Relaxed point defects in Cu2CdSnTe3S (Cm)

Each is one defect in a periodic cell, named by the atoms that it adds and removes. Nearby atoms may have rearranged, and its site needn't be the most stable one. Unless it was free, the lattice is the bulk crystal's, which may come from another functional.

One S vacancy (Cd6Cu12S5Sn6Te18, charge -2), relaxed in r2SCAN+rVV10:
47
Lattice="-4.2031 -8.5694 5.969 4.2031 -8.5694 -5.969 8.6131 -4.2847 5.9576" pbc="T T T"
Sn 2.603 -8.55 -3.233
Te 6.359 -10.494 -1.522
Te 2.135 -10.632 -1.31
Te 2.146 -6.459 -1.328
Cu 4.351 -10.993 0.003
Cu 8.436 -10.561 -0.009
Cu 0.006 -6.687 0.038
Cu 4.348 -6.157 0.012
Cu -0.019 -10.494 0.067
Cu 4.339 -14.909 0.195
Cd 0.978 -17.167 1.166
Te 0.141 -12.849 1.233
Te 4.371 -8.573 1.165
S 8.503 -8.599 1.211
Te 0.169 -4.328 1.218
S 4.268 -12.883 1.273
Te 8.703 -12.828 1.266
S -0.002 -8.577 1.283
S 4.285 -4.265 1.287
Te 4.013 -17.151 1.436
Sn 6.543 -17.158 2.711
Cd 10.559 -8.723 2.738
Cd 6.352 -12.914 2.784
Sn 6.599 -8.562 2.821
Cd 2.082 -8.534 2.825
Sn 2.375 -12.913 2.945
Sn 2.388 -4.193 2.949
Te 2.157 -15.186 4.452
Te -1.884 -10.787 4.459
Te -1.889 -6.371 4.497
Te 6.489 -19.268 4.629
Te 6.48 -15.057 4.595
Te 6.501 -10.717 4.574
Te 6.505 -6.397 4.605
Te 2.21 -10.674 4.655
Te 2.237 -6.412 4.663
Cu 8.758 -19.183 5.711
Cu 8.773 -6.577 5.684
Cu 4.261 -15.261 5.909
Cu 4.386 -10.453 6.001
Cu 4.385 -6.58 6.074
Cu 0.125 -10.819 6.158
Te 4.428 -12.877 7.059
S 4.434 -8.547 7.228
Cd 2.169 -12.807 8.756
Sn 6.643 -12.845 8.753
Cd 6.446 -8.405 8.769

One Cu vacancy (Cd6Cu11S6Sn6Te18, charge -1), loosely relaxed in r2SCAN+rVV10:
47
Lattice="-4.2031 -8.5694 5.969 4.2031 -8.5694 -5.969 8.6131 -4.2847 5.9576" pbc="T T T"
S 4.169 -8.628 -4.76
Sn 2.308 -8.616 -3.183
Te 2.143 -6.436 -1.45
Te 2.11 -10.718 -1.397
Te 6.443 -10.703 -1.411
Cu 4.182 -14.745 -0.069
Cu 8.628 -10.488 -0.067
Cu 4.28 -10.932 -0.029
Cu 4.279 -6.189 -0.026
Cu -0.013 -1.974 0.022
Cu -0.024 -10.499 0.058
Te 0.151 -12.884 1.052
Te 8.671 -12.843 1.123
Te 4.387 -8.564 1.114
Te 0.094 -4.33 1.146
S 4.267 -12.845 1.206
S -0.014 -8.556 1.225
S 8.554 -8.575 1.186
S 4.28 -4.283 1.225
Cd 2.005 -17.149 2.716
Cd 6.343 -12.834 2.724
Cd 2.065 -8.565 2.746
Sn 6.565 -17.152 2.807
Sn 2.31 -12.818 2.766
Sn 6.627 -8.544 2.783
Sn 2.337 -4.278 2.797
Sn -1.926 -8.523 2.852
Te 2.211 -14.981 4.52
Te 6.476 -14.969 4.531
Te -2.076 -10.742 4.534
Te 6.462 -10.689 4.548
Te 6.453 -6.409 4.549
Te 6.624 -19.227 4.605
Te 2.202 -10.704 4.569
Te 2.174 -6.415 4.563
Te -2.232 -6.472 4.659
Cu 4.345 -15.219 5.944
Cu 8.623 -10.948 5.93
Cu 0.053 -10.927 5.977
Cu 4.333 -10.488 5.999
Cu 4.319 -6.648 5.983
Te 4.46 -12.865 7.106
Te 0.151 -8.545 7.077
S 4.323 -8.564 7.214
Cd 6.476 -17.145 8.641
Cd 2.143 -12.761 8.761
Cd 6.41 -8.65 8.777

One Cd vacancy (Cd5Cu12S6Sn6Te18, charge -2), relaxed in r2SCAN+rVV10:
47
Lattice="-4.2031 -8.5694 5.969 4.2031 -8.5694 -5.969 8.6131 -4.2847 5.9576" pbc="T T T"
S 4.262 -8.569 -4.692
Sn 2.329 -8.564 -3.233
Te 6.391 -10.484 -1.579
Te 2.172 -10.68 -1.412
Te 2.175 -6.442 -1.411
Cu 8.469 -10.484 -0.094
Cu 4.396 -6.17 -0.051
Cu 4.388 -10.961 -0.049
Cu 0.015 -10.498 -0.013
Cu 0.026 -6.652 -0.002
Cu -0.022 -1.879 0.043
Cu 4.264 -14.847 0.103
Te 0.129 -12.858 1.149
Te 8.64 -12.824 1.098
Te 4.374 -8.57 1.113
Te 0.136 -4.29 1.146
S 4.252 -12.853 1.218
S -0.003 -8.576 1.22
S 8.548 -8.58 1.2
S 4.255 -4.28 1.214
Te 4.228 -17.132 1.33
Sn 6.567 -17.13 2.72
Cd 6.329 -12.871 2.723
Sn -1.944 -8.552 2.813
Cd 2.08 -8.556 2.768
Sn 6.607 -8.557 2.768
Sn 2.346 -12.923 2.881
Sn 2.355 -4.184 2.883
Te 2.204 -15.201 4.394
Te 6.485 -19.251 4.532
Te 6.479 -15.012 4.544
Te 6.489 -10.705 4.534
Te 6.481 -6.415 4.536
Te -2.076 -10.699 4.577
Te 2.16 -10.698 4.589
Te -2.079 -6.426 4.598
Te 2.162 -6.408 4.58
Cu 4.267 -15.242 5.903
Cu 4.336 -10.482 5.949
Cu 8.577 -19.549 5.998
Cu 4.334 -6.633 5.952
Cu 0.05 -10.847 6.067
Te 4.454 -12.878 7.053
S 4.372 -8.559 7.181
Cd 6.417 -17.139 8.719
Cd 2.129 -12.825 8.689
Cd 6.434 -8.564 8.734

One Sn vacancy (Cd6Cu12S6Sn5Te18, charge -4), loosely relaxed in r2SCAN+rVV10:
47
Lattice="-4.2031 -8.5694 5.969 4.2031 -8.5694 -5.969 8.6131 -4.2847 5.9576" pbc="T T T"
S 4.054 -8.559 -4.713
Cd 6.013 -8.595 -3.268
Te 2.175 -10.421 -1.576
Te 2.204 -6.69 -1.547
Te 6.406 -10.708 -1.384
Cu 4.145 -11.013 -0.105
Cu 0.131 -10.524 -0.08
Cu 0.138 -6.646 -0.079
Cu 4.161 -6.13 -0.05
Cu 0.007 -15.273 0.033
Cu 4.262 -14.795 -0.037
Cu 8.515 -10.643 0.124
Cu 0.029 -1.854 0.059
Te 0.082 -12.863 1.12
S 0.007 -8.583 1.132
Te 4.407 -8.591 1.064
Te 0.093 -4.291 1.102
S 4.257 -12.877 1.21
S 8.543 -8.615 1.238
S 4.283 -4.247 1.237
Te 8.866 -12.852 1.376
Cd 6.442 -12.865 2.605
Cd 2.068 -8.544 2.664
Sn 6.616 -17.142 2.802
Sn 2.313 -12.889 2.774
Sn -1.872 -8.557 2.804
Sn 6.59 -8.552 2.808
Sn 2.304 -4.24 2.784
Cd 10.653 -16.911 2.855
Cd 10.626 -8.783 2.862
Te -2.091 -10.73 4.518
Te 2.21 -10.69 4.524
Te 6.508 -10.733 4.543
Te -2.098 -6.387 4.518
Te 2.233 -6.425 4.529
Te 6.44 -19.27 4.608
Te 2.184 -15.005 4.575
Te 6.49 -14.979 4.561
Te 6.463 -6.423 4.618
Cu 4.342 -15.277 5.962
Cu 0.056 -10.893 5.954
Cu 4.367 -10.458 5.959
Cu 4.327 -6.499 6.103
Te 4.453 -12.865 7.108
Te 0.122 -8.553 7.155
S 4.355 -8.536 7.187
Cd 2.137 -12.849 8.773

One Sn vacancy (Cd6Cu12S6Sn5Te18, charge -3, atomic moments summing to 0.7 μB), relaxed in r2SCAN+rVV10:
47
Lattice="-4.2031 -8.5694 5.969 4.2031 -8.5694 -5.969 8.6131 -4.2847 5.9576" pbc="T T T"
S 4.075 -8.558 -4.72
Cd 6.045 -8.594 -3.284
Te 2.164 -10.382 -1.515
Te 2.174 -6.722 -1.488
Te 6.41 -10.706 -1.403
Cu 4.17 -10.99 -0.096
Cu 0.086 -10.513 -0.078
Cu 0.01 -15.282 0.005
Cu 4.266 -14.793 -0.039
Cu 0.1 -6.652 -0.042
Cu 4.177 -6.169 -0.045
Cu 0.033 -1.845 0.031
Cu 8.504 -10.649 0.12
Te 0.101 -12.869 1.095
Te 4.431 -8.596 1.105
Te 0.113 -4.28 1.09
S 4.25 -12.865 1.192
S -0.021 -8.589 1.181
S 8.547 -8.627 1.237
S 4.276 -4.268 1.213
Te 8.877 -12.846 1.391
Cd 6.437 -12.857 2.585
Cd 2.073 -8.543 2.685
Sn 6.612 -17.151 2.805
Cd 10.664 -16.873 2.816
Sn 2.323 -12.875 2.778
Cd 10.644 -8.821 2.814
Sn -1.919 -8.559 2.806
Sn 6.616 -8.549 2.834
Sn 2.321 -4.255 2.789
Te 6.468 -14.974 4.536
Te -2.084 -10.766 4.503
Te 2.209 -10.691 4.534
Te 6.494 -10.739 4.547
Te -2.087 -6.357 4.505
Te 2.244 -6.424 4.542
Te 6.43 -19.28 4.605
Te 2.192 -15.008 4.558
Te 6.455 -6.412 4.619
Cu 4.341 -15.284 5.965
Cu 0.054 -10.896 5.956
Cu 4.36 -10.438 5.969
Cu 4.331 -6.488 6.111
Te 4.433 -12.862 7.094
Te 0.133 -8.554 7.139
S 4.358 -8.52 7.199
Cd 2.127 -12.853 8.763

One interstitial S atom (Cd6Cu12S7Sn6Te18, charge -2), loosely relaxed in r2SCAN+rVV10:
49
Lattice="-4.2031 -8.5694 5.969 4.2031 -8.5694 -5.969 8.6131 -4.2847 5.9576" pbc="T T T"
S 4.311 -8.3 -4.569
Sn 2.3 -8.399 -3.092
Te 2.15 -10.656 -1.475
Te 6.496 -10.687 -1.392
Te 2.01 -6.244 -1.374
Cu 8.786 -10.5 -0.096
Cu 4.19 -5.951 -0.086
Cu 4.408 -14.693 -0.013
Cu 4.271 -10.771 -0.039
Cu 0.137 -15.01 0.071
Cu 0.078 -10.411 0.054
Cu 0.053 -6.731 0.242
Te -0.104 -4.148 0.839
S 8.746 -8.427 0.902
Te 4.222 -8.321 0.969
Te 8.753 -12.792 1.15
S 4.239 -12.731 1.145
Te 4.432 -17.009 1.205
Te 0.03 -12.711 1.247
S 4.186 -4.15 1.278
S 0.112 -8.611 1.455
Sn 6.683 -9.655 1.801
Cd 6.351 -12.703 2.592
Sn 2.091 -4.204 2.701
Sn 2.344 -12.701 2.796
Cd 10.378 -8.376 2.787
Cd 6.168 -4.433 2.798
Sn 6.671 -17.063 2.878
Cd 2.18 -17.034 2.902
Sn -1.931 -8.497 2.882
Cd 2.257 -8.476 2.912
Te 6.51 -8.375 4.389
Te 6.684 -19.307 4.454
Te 6.615 -14.814 4.462
Te 2.198 -14.808 4.594
Te -1.955 -6.279 4.562
Te 2.389 -6.262 4.603
Te -2.129 -10.572 4.686
Te 2.227 -10.646 4.672
S 6.564 -5.782 4.817
Te 6.44 -11.202 4.954
Cu 4.448 -15.029 5.783
Cu 4.64 -6.595 5.845
Cu 8.512 -5.653 5.861
Cu 0.047 -10.788 6.04
Cu 4.268 -10.62 6.235
S 4.293 -8.521 7.149
Te 4.347 -12.975 7.316
Cd 6.37 -8.486 8.623

One interstitial S atom (Cd6Cu12S7Sn6Te18, charge -1, atomic moments summing to 0.7 μB), loosely relaxed in r2SCAN+rVV10:
49
Lattice="-4.2031 -8.5694 5.969 4.2031 -8.5694 -5.969 8.6131 -4.2847 5.9576" pbc="T T T"
S 4.292 -8.306 -4.584
Sn 2.301 -8.439 -3.1
Te 2.147 -10.672 -1.473
Te 6.468 -10.665 -1.42
Te 2.016 -6.298 -1.371
Cu 8.716 -10.459 -0.105
Cu 4.209 -5.997 -0.086
Cu 4.385 -14.684 -0.021
Cu 4.27 -10.786 -0.048
Cu 0.096 -15.024 0.059
Cu 0.082 -10.408 0.054
Cu 0.055 -6.702 0.25
Te -0.053 -4.138 0.906
Te 4.255 -8.359 0.98
S 8.747 -8.419 0.974
Te 8.729 -12.78 1.129
Te 4.411 -17.008 1.175
Te 0.065 -12.716 1.231
S 4.246 -12.73 1.153
S 4.192 -4.167 1.246
S 0.104 -8.605 1.438
Sn 6.701 -9.662 1.841
Cd 6.332 -12.753 2.627
Sn 2.146 -4.198 2.715
Sn 6.64 -17.046 2.848
Sn 2.359 -12.713 2.804
Cd 6.188 -4.341 2.771
Cd 2.166 -17.015 2.874
Sn -1.917 -8.506 2.888
Cd 2.247 -8.486 2.896
Te 6.482 -8.328 4.439
Te 6.637 -19.259 4.469
Te 6.607 -14.841 4.491
Te 2.218 -14.819 4.596
Te -1.982 -6.299 4.57
Te 2.369 -6.267 4.591
Te -2.143 -10.596 4.668
Te 2.219 -10.648 4.663
S 6.566 -5.74 4.795
Te 6.451 -11.16 4.954
Cu 4.449 -15.044 5.825
Cu 4.676 -6.571 5.826
Cu 8.507 -5.689 5.872
Cu 0.029 -10.795 6.023
Cu 4.273 -10.593 6.21
S 4.297 -8.495 7.152
Te 4.376 -12.947 7.295
Cd 6.368 -8.508 8.639
Cd 6.274 -16.998 8.757

One interstitial Te atom (Cd6Cu12S6Sn6Te19, charge -2), loosely relaxed in r2SCAN+rVV10:
49
Lattice="-4.2031 -8.5694 5.969 4.2031 -8.5694 -5.969 8.6131 -4.2847 5.9576" pbc="T T T"
S 4.113 -8.509 -4.808
Cd 6.153 -8.762 -3.436
Te 2.154 -6.462 -1.381
Te 2.27 -10.626 -1.314
Te 6.523 -10.154 -1.133
Cu 4.544 -6.317 -0.226
Cu 0.138 -15.105 0.045
Cu 0.056 -10.497 -0.023
Cu 4.405 -10.889 0.116
Cu 4.396 -14.968 0.194
Cu 8.736 -10.225 0.176
S 4.499 -4.229 0.714
Te 8.584 -12.856 1.001
Te -0.075 -4.114 0.97
S -0.138 -8.511 1.099
S 4.248 -12.908 1.154
Te 0.209 -12.795 1.218
Te 4.419 -8.49 1.186
S 8.663 -8.391 1.451
Sn 2.39 -5.417 1.615
Cd 1.942 -8.354 2.523
Cd 6.297 -12.91 2.645
Sn 10.78 -12.852 2.756
Sn 6.613 -17.171 2.915
Sn 6.618 -8.527 2.88
Sn 2.443 -12.839 2.955
Cd -1.994 -4.252 2.952
Cd 5.583 -4.193 2.978
Te 2.749 -4.337 4.231
Te 2.441 -15.228 4.378
Te 2.416 -10.451 4.378
Te 6.389 -10.788 4.473
Te -2.009 -10.567 4.546
Te 6.508 -14.952 4.589
Te -1.902 -6.449 4.649
Te 6.437 -6.359 4.571
Te 6.556 -19.271 4.685
Te 2.351 -7.086 4.969
Cu 0.27 -10.812 5.658
Cu 8.621 -6.063 5.824
Cu 8.494 -10.84 5.871
Cu 4.406 -15.099 6.081
Cu 4.373 -10.549 6.091
Cu 4.575 -6.886 6.249
Te 0.181 -8.781 7.222
Te 4.172 -12.822 7.278
S 4.471 -8.741 7.488
Sn 6.557 -12.755 8.683
Cd 6.569 -17.088 8.851

One interstitial Te atom (Cd6Cu12S6Sn6Te19, charge -1, atomic moments summing to 0.7 μB), loosely relaxed in r2SCAN+rVV10:
49
Lattice="-4.2031 -8.5694 5.969 4.2031 -8.5694 -5.969 8.6131 -4.2847 5.9576" pbc="T T T"
S 4.106 -8.519 -4.819
Te 2.167 -6.462 -1.413
Te 2.261 -10.648 -1.347
Te 6.522 -10.083 -1.151
Cu 4.507 -6.309 -0.223
Cu 0.095 -15.119 0.02
Cu 0.058 -10.486 -0.029
Cu 4.395 -10.861 0.105
Cu 4.332 -14.969 0.212
Cu 8.698 -10.214 0.2
S 4.487 -4.242 0.777
Te -0.011 -4.153 0.945
Te 8.605 -12.829 1.008
S 4.274 -12.89 1.142
S -0.116 -8.511 1.106
Te 0.2 -12.799 1.181
Te 4.418 -8.492 1.196
S 8.663 -8.364 1.45
Sn 2.42 -5.458 1.672
Cd 1.971 -17.219 2.498
Cd 1.938 -8.404 2.579
Cd 6.317 -12.911 2.653
Sn 10.79 -12.864 2.755
Sn 6.652 -17.165 2.923
Sn 2.431 -12.844 2.886
Sn 6.634 -8.534 2.885
Cd -1.951 -4.286 2.924
Cd 5.632 -4.205 3.001
Te 2.644 -4.286 4.254
Te 2.431 -15.165 4.392
Te 2.416 -10.53 4.38
Te 6.4 -10.789 4.473
Te 6.507 -14.953 4.589
Te -1.997 -10.581 4.55
Te -1.938 -6.47 4.638
Te 6.419 -6.39 4.603
Te 6.509 -19.259 4.691
Te 2.301 -7.037 5.009
Cu 0.267 -10.85 5.671
Cu 8.519 -10.862 5.838
Cu 8.631 -6.089 5.832
Cu 4.405 -15.078 6.084
Cu 4.384 -10.539 6.078
Cu 4.54 -6.892 6.247
Te 0.226 -8.793 7.209
Te 4.188 -12.806 7.285
S 4.492 -8.746 7.483
Sn 6.575 -12.778 8.679
Cd 6.577 -17.083 8.832

One interstitial Cu atom (Cd6Cu13S6Sn6Te18, charge +1), relaxed in r2SCAN+rVV10:
49
Lattice="-4.2031 -8.5694 5.969 4.2031 -8.5694 -5.969 8.6131 -4.2847 5.9576" pbc="T T T"
S 4.194 -8.592 -4.763
Sn 2.265 -8.57 -3.18
Te 2.154 -10.708 -1.43
Te 6.398 -10.709 -1.411
Te 2.154 -6.413 -1.444
Cu 4.263 -14.745 -0.022
Cu 4.27 -10.961 -0.004
Cu 0.023 -10.499 -0.033
Cu 8.529 -10.472 -0.015
Cu 4.278 -6.222 -0.031
Te 0.141 -12.866 1.09
Te 8.637 -12.823 1.127
S 0.075 -8.572 1.146
Te 4.377 -8.589 1.08
Te 0.101 -4.282 1.073
S 4.271 -12.857 1.224
S 8.518 -8.582 1.233
S 4.223 -4.31 1.19
Cd 2.105 -8.586 2.74
Cd 2.047 -17.134 2.755
Sn 6.577 -17.116 2.819
Sn 2.342 -12.861 2.804
Cd 6.326 -12.877 2.755
Sn 6.566 -8.623 2.782
Sn -1.784 -8.476 2.789
Sn 2.298 -4.271 2.794
Cd 6.199 -4.221 2.754
Te -1.971 -10.694 4.508
Te 2.186 -6.428 4.533
Te 6.469 -19.267 4.569
Te 2.222 -14.994 4.566
Te 6.463 -14.991 4.591
Te 2.198 -10.717 4.565
Te 6.465 -10.739 4.572
Te 6.379 -6.46 4.562
Te -2.079 -6.385 4.569
Cu 8.637 -10.936 5.914
Cu 4.33 -10.421 5.949
Cu 8.631 -6.212 5.895
Cu 8.613 -19.536 5.951
Cu 4.334 -15.226 6.009
Cu 0.15 -10.907 6.083
Cu 4.221 -6.61 6.086
Te 4.483 -12.866 7.148
Te 0.161 -8.534 7.099
S 4.313 -8.562 7.218
Cd 6.435 -17.158 8.651
Cd 6.424 -8.545 8.686
Cu 4.364 -14.137 9.419

One interstitial Cd atom (Cd7Cu12S6Sn6Te18, charge +2), relaxed in r2SCAN+rVV10:
49
Lattice="-4.2031 -8.5694 5.969 4.2031 -8.5694 -5.969 8.6131 -4.2847 5.9576" pbc="T T T"
S 4.201 -8.578 -4.678
Sn 2.218 -8.588 -3.149
Te 2.172 -6.411 -1.463
Te 2.2 -10.751 -1.44
Te 6.403 -10.713 -1.401
Cu 0.062 -10.507 -0.089
Cu 4.293 -10.952 0.022
Cu 4.288 -6.244 -0.049
Cu -0.013 -1.964 0.021
Cu -0.01 -15.179 0.052
Cu 4.297 -14.785 0.058
Cu 8.484 -10.5 0.069
Te 8.622 -12.86 1.129
Te 0.142 -12.84 1.097
S 0.205 -8.574 1.057
Te 4.424 -8.578 1.084
Te 0.077 -4.301 1.078
S 4.12 -4.298 1.094
S 4.269 -12.859 1.225
S 8.537 -8.562 1.224
Cd 2.177 -8.603 2.749
Sn -1.61 -8.549 2.692
Cd 5.983 -4.275 2.701
Cd 2.102 -17.115 2.809
Sn 6.589 -17.076 2.795
Sn 2.352 -12.87 2.809
Cd 6.314 -12.854 2.765
Sn 6.609 -8.615 2.785
Sn 2.265 -4.265 2.792
Te -2.023 -10.695 4.492
Te -2.013 -6.429 4.544
Te 2.159 -6.429 4.516
Te 6.385 -19.25 4.555
Te 2.26 -14.974 4.597
Te 6.48 -14.976 4.591
Te 2.2 -10.735 4.561
Te 6.458 -10.721 4.582
Te 6.365 -6.441 4.553
Cu 8.655 -10.924 5.871
Cu 4.372 -15.18 6.042
Cu 0.071 -10.9 5.964
Cu 4.32 -10.509 6.002
Cu 4.235 -6.637 6.015
Te 0.166 -8.578 7.105
Te 4.502 -12.839 7.217
S 4.292 -8.574 7.176
Cd 6.425 -17.161 8.648
Cd 6.371 -8.56 8.658
Cd 4.314 -12.843 10.192

One interstitial Cd atom (Cd7Cu12S6Sn6Te18, charge +1, atomic moments summing to 0.7 μB), relaxed in r2SCAN+rVV10:
49
Lattice="-4.2031 -8.5694 5.969 4.2031 -8.5694 -5.969 8.6131 -4.2847 5.9576" pbc="T T T"
S 4.179 -8.585 -4.679
Te 2.243 -10.783 -1.489
Te 2.203 -6.372 -1.513
Te 6.411 -10.718 -1.408
Cu 4.293 -6.246 -0.054
Cu 4.308 -10.944 0.026
Cu -0.024 -15.182 0.068
Cu 4.266 -14.778 0.073
Cu 8.491 -10.499 0.069
S 0.435 -8.577 0.922
Te 8.601 -12.86 1.147
Te 0.125 -12.816 1.098
Te 4.44 -8.573 1.099
Te 0.044 -4.33 1.086
S 4.089 -4.316 1.117
S 4.262 -12.847 1.244
S 8.533 -8.565 1.235
Sn -1.502 -8.543 2.55
Cd 6.008 -4.279 2.675
Cd 2.078 -17.125 2.792
Sn 6.566 -17.086 2.827
Sn 2.325 -12.861 2.808
Sn 10.822 -12.868 2.816
Cd 6.301 -12.849 2.793
Cd 2.196 -8.6 2.766
Sn 6.614 -8.604 2.812
Sn 2.23 -4.281 2.791
Te -2.044 -10.677 4.534
Te 2.141 -6.431 4.544
Te 6.391 -19.271 4.566
Te 2.26 -14.987 4.576
Te 6.469 -14.97 4.62
Te 2.176 -10.732 4.571
Te 6.446 -10.719 4.611
Te -2.041 -6.435 4.576
Te 6.363 -6.426 4.563
Cu 8.714 -14.809 5.812
Cu 8.69 -10.909 5.823
Cu 0.05 -10.915 5.99
Cu 4.29 -10.51 6.029
Cu 4.235 -6.637 6.021
Cu 8.578 -6.258 5.987
Cu 4.349 -15.171 6.072
Te 0.162 -8.58 7.109
Te 4.363 -12.833 7.234
S 4.266 -8.568 7.196
Cd 6.426 -17.073 8.659
Cd 6.353 -8.635 8.666
Cd 4.437 -12.842 10.16

One interstitial Sn atom (Cd6Cu12S6Sn7Te18, charge +2), relaxed in r2SCAN+rVV10:
49
Lattice="-4.2031 -8.5694 5.969 4.2031 -8.5694 -5.969 8.6131 -4.2847 5.9576" pbc="T T T"
S 4.204 -8.563 -4.652
Te 2.168 -6.397 -1.465
Te 2.185 -10.737 -1.448
Te 6.383 -10.709 -1.403
Cu 4.269 -10.936 0.016
Cu 4.28 -6.236 -0.045
Cu -0.019 -15.093 0.132
Cu 4.285 -14.766 0.059
Cu 8.463 -10.502 0.059
Cu 0.007 -2.037 0.141
Te 8.624 -12.866 1.097
Te 0.134 -12.766 1.137
S 0.191 -8.575 1.076
Te 4.406 -8.57 1.075
Te 0.088 -4.38 1.135
S 4.122 -4.306 1.118
S 4.259 -12.84 1.218
S 8.535 -8.559 1.201
Cd 6.073 -4.324 2.631
Cd 6.316 -12.869 2.734
Sn -1.669 -8.541 2.672
Cd 2.137 -17.115 2.811
Sn 6.598 -17.071 2.764
Sn 10.798 -12.858 2.815
Sn 2.356 -12.833 2.816
Sn 6.605 -8.657 2.753
Cd 2.169 -8.573 2.752
Sn 2.281 -4.282 2.823
Te 6.357 -19.22 4.53
Te -1.981 -10.719 4.53
Te 6.395 -6.529 4.544
Te -2.012 -6.372 4.547
Te 2.228 -14.961 4.568
Te 6.48 -14.98 4.565
Te 2.21 -10.7 4.563
Te 6.469 -10.747 4.555
Te 2.173 -6.431 4.554
Cu 8.665 -14.761 5.859
Cu 8.654 -10.951 5.862
Cu 4.348 -15.213 5.967
Cu 0.113 -10.911 6.003
Cu 4.335 -10.525 5.967
Cu 4.267 -6.649 6.015
Te 4.483 -12.87 7.092
Te 0.168 -8.565 7.087
S 4.306 -8.598 7.16
Cd 6.403 -17.141 8.65
Cd 6.356 -8.54 8.655
Sn 4.332 -12.846 10.34

One interstitial Sn atom (Cd6Cu12S6Sn7Te18, charge +1, atomic moments summing to 0.7 μB), relaxed in r2SCAN+rVV10:
49
Lattice="-4.2031 -8.5694 5.969 4.2031 -8.5694 -5.969 8.6131 -4.2847 5.9576" pbc="T T T"
S 4.172 -8.564 -4.652
Te 2.234 -10.785 -1.501
Te 2.204 -6.354 -1.507
Te 6.399 -10.716 -1.405
Cu 4.289 -10.94 0.015
Cu 4.29 -6.232 -0.045
Cu -0.047 -15.091 0.139
Cu 4.271 -14.761 0.075
Cu 8.479 -10.502 0.066
Cu -0.01 -2.032 0.116
S 0.412 -8.583 0.922
Te 8.613 -12.869 1.124
Te 0.106 -12.752 1.145
Te 4.426 -8.572 1.078
Te 0.054 -4.384 1.131
S 4.103 -4.317 1.143
S 4.261 -12.834 1.242
S 8.526 -8.562 1.215
Sn -1.525 -8.518 2.546
Cd 6.065 -4.338 2.654
Cd 2.088 -17.126 2.795
Sn 6.564 -17.076 2.797
Cd 6.312 -12.866 2.766
Sn 10.797 -12.855 2.834
Sn 2.332 -12.831 2.815
Sn 6.6 -8.651 2.781
Cd 2.183 -8.572 2.751
Sn 2.248 -4.29 2.82
Te 6.361 -19.233 4.537
Te 2.232 -14.975 4.553
Te 6.474 -14.978 4.599
Te -2 -10.707 4.576
Te 2.184 -10.696 4.564
Te 6.461 -10.745 4.59
Te 6.383 -6.527 4.558
Te -2.049 -6.351 4.608
Te 2.157 -6.432 4.564
Cu 8.714 -14.798 5.796
Cu 8.694 -10.921 5.816
Cu 4.332 -15.205 5.998
Cu 0.102 -10.92 6.026
Cu 4.303 -10.534 5.983
Cu 4.255 -6.654 6.02
Te 4.37 -12.868 7.12
Te 0.153 -8.563 7.095
S 4.265 -8.601 7.174
Cd 6.327 -8.617 8.648
Cd 6.39 -17.06 8.666
Sn 4.443 -12.831 10.285

S in place of one Cu atom (Cd6Cu11S7Sn6Te18, charge +1), relaxed in r2SCAN+rVV10:
48
Lattice="-4.2031 -8.5694 5.969 4.2031 -8.5694 -5.969 8.6131 -4.2847 5.9576" pbc="T T T"
S 4.346 -9.094 -4.668
Sn 2.299 -8.576 -3.127
Te 2.094 -10.695 -1.358
Te 6.404 -10.704 -1.352
Te 2.148 -6.391 -1.439
Cu 4.24 -10.887 0.018
Cu 8.538 -10.438 0.046
Cu 4.255 -6.158 0.001
Cu 4.273 -14.712 0.067
Te 0.168 -12.782 1.032
Te 8.716 -12.811 1.115
Te 4.366 -8.52 1.108
S 8.533 -8.498 1.211
Te 0.061 -4.503 1.21
S 4.245 -4.259 1.228
S 4.27 -12.788 1.259
S -0.027 -8.549 1.284
Sn 6.589 -16.985 2.746
Cd 6.372 -12.784 2.727
Sn 2.299 -12.757 2.785
Sn -1.98 -8.586 2.838
Cd 2.078 -8.539 2.762
Sn 6.596 -8.536 2.776
Sn 2.333 -4.247 2.82
Cd 2.217 -17.096 2.878
Te 6.375 -19.132 4.449
Te -2.052 -10.78 4.539
Te 6.48 -10.664 4.545
Te 6.447 -6.399 4.528
Te 2.192 -14.898 4.563
Te 6.456 -14.9 4.552
Te 2.199 -10.661 4.582
Te -2.071 -6.397 4.642
Te 2.168 -6.387 4.581
S 8.635 -20.406 5.727
Cu 8.622 -11.03 5.898
Cu 4.345 -10.438 5.95
Cu 8.595 -6.607 5.888
Cu 4.332 -15.145 5.97
Cu 8.555 -14.717 6.034
Cu 0.06 -10.927 5.968
Cu 4.328 -6.591 5.962
Te 4.443 -12.782 7.09
Te 0.162 -8.543 7.054
S 4.321 -8.521 7.156
Cd 6.481 -17.139 8.597
Cd 2.13 -12.794 8.713
Cd 6.326 -8.475 8.705

Te in place of one Cu atom (Cd6Cu11S6Sn6Te19, charge +3), relaxed in r2SCAN+rVV10:
48
Lattice="-4.2031 -8.5694 5.969 4.2031 -8.5694 -5.969 8.6131 -4.2847 5.9576" pbc="T T T"
S 4.267 -9.12 -4.637
Sn 2.28 -8.606 -3.165
Te 2.178 -6.415 -1.473
Te 6.41 -10.763 -1.372
Te 2.143 -10.714 -1.422
Cu 4.259 -10.928 0.006
Cu 4.25 -6.195 0.007
Cu 8.445 -10.493 0.143
Te 0.048 -15.135 0.219
Cu 4.432 -14.787 0.161
Te 8.665 -12.889 1.13
Te 0.086 -12.382 1.134
Te 4.351 -8.565 1.072
Te 0.119 -4.455 1.126
S 4.267 -12.821 1.238
S 8.46 -8.516 1.224
S 4.259 -4.3 1.225
S 0.009 -8.499 1.283
Cd 6.348 -12.806 2.747
Cd 2.149 -17.2 2.806
Sn 6.636 -17.024 2.774
Sn 2.371 -12.836 2.836
Cd 2.113 -8.599 2.752
Sn 6.526 -8.576 2.785
Sn 2.337 -4.305 2.8
Te 6.183 -19.227 4.48
Te 2.14 -15.002 4.523
Te 6.415 -6.441 4.532
Te -1.763 -6.349 4.535
Te 6.406 -14.945 4.585
Te -2.053 -10.73 4.575
Te 2.196 -10.71 4.578
Te 6.495 -10.691 4.554
Te 2.213 -6.46 4.552
Cu 8.591 -14.433 5.761
Cu 8.57 -6.515 5.844
Cu 8.664 -11.011 5.864
Cu 4.353 -10.484 5.923
Cu 4.253 -15.175 5.971
Cu 0.076 -10.986 5.967
Cu 4.321 -6.676 5.989
Te 4.434 -12.813 7.062
Te 0.205 -8.629 7.1
S 4.338 -8.605 7.163
Cd 6.404 -8.458 8.615
Cd 6.325 -17.123 8.69
Cd 2.145 -12.928 8.665
Sn 6.641 -12.911 8.74
